Relaxed structures from a DFT study of one Li atom on free-standing graphene with a single C vacancy, at 2% biaxial tension

They can include metastable forms and reference structures, such as a clean host or a free molecule. Learned potentials proposed many of the starting structures, and made any amorphous part.

A slab (C71Li, net moment 1 μB), relaxed in r2SCAN+rVV10:
72
Lattice="15.0231 0 0 -7.5115 13.0104 0 0 0 14" pbc="T T F"
C -1.253 6.511 6.248
C 1.25 6.511 6.248
C 3.748 7.946 6.25
C -1.251 7.952 6.246
C 1.248 7.952 6.246
C -2.5 8.671 6.248
C -0.001 8.674 6.245
C 2.497 8.671 6.248
C -0.001 10.117 6.246
C -1.248 10.839 6.248
C 1.246 10.839 6.248
C 7.51 0 6.251
C 5.013 1.444 6.262
C 7.51 1.445 6.253
C 10.008 1.444 6.261
C 2.514 1.452 6.302
C 12.507 1.452 6.3
C -1.254 2.197 6.306
C 1.251 2.197 6.307
C 3.753 2.168 6.272
C 6.259 2.168 6.255
C 8.761 2.168 6.255
C 11.267 2.168 6.272
C -1.26 3.643 6.27
C 1.258 3.643 6.27
C 3.756 3.621 6.261
C 6.259 3.615 6.255
C 8.761 3.615 6.255
C 11.264 3.62 6.261
C 5.006 4.338 6.255
C 7.51 4.337 6.254
C 10.014 4.338 6.255
C -2.511 4.352 6.259
C -0.001 4.354 6.263
C 2.509 4.352 6.259
C -2.507 5.79 6.251
C -0.001 5.795 6.251
C 2.504 5.79 6.251
C 5.006 5.783 6.252
C 7.51 5.782 6.255
C 10.015 5.783 6.253
C -3.757 6.506 6.25
C 3.754 6.506 6.25
C 6.258 6.505 6.255
C 8.763 6.505 6.255
C -3.751 7.946 6.25
C 6.254 7.946 6.26
C 8.767 7.946 6.261
C -4.999 8.661 6.258
C 4.997 8.661 6.258
C 7.51 8.675 6.271
C -4.988 10.099 6.27
C -2.495 10.113 6.251
C 2.492 10.113 6.25
C 4.985 10.099 6.269
C 7.51 10.107 6.3
C -6.237 10.827 6.306
C -3.743 10.834 6.263
C 3.74 10.834 6.262
C 6.234 10.827 6.306
C -3.729 12.279 6.27
C -1.246 12.285 6.251
C 1.243 12.285 6.25
C 3.726 12.279 6.269
C -4.984 12.997 6.307
C -2.489 13.009 6.259
C 2.487 13.009 6.258
C 4.981 12.996 6.306
C -0.001 1.565 6.368
C -6.158 12.228 6.368
C 6.155 12.228 6.367
Li 15.021 0 7.755
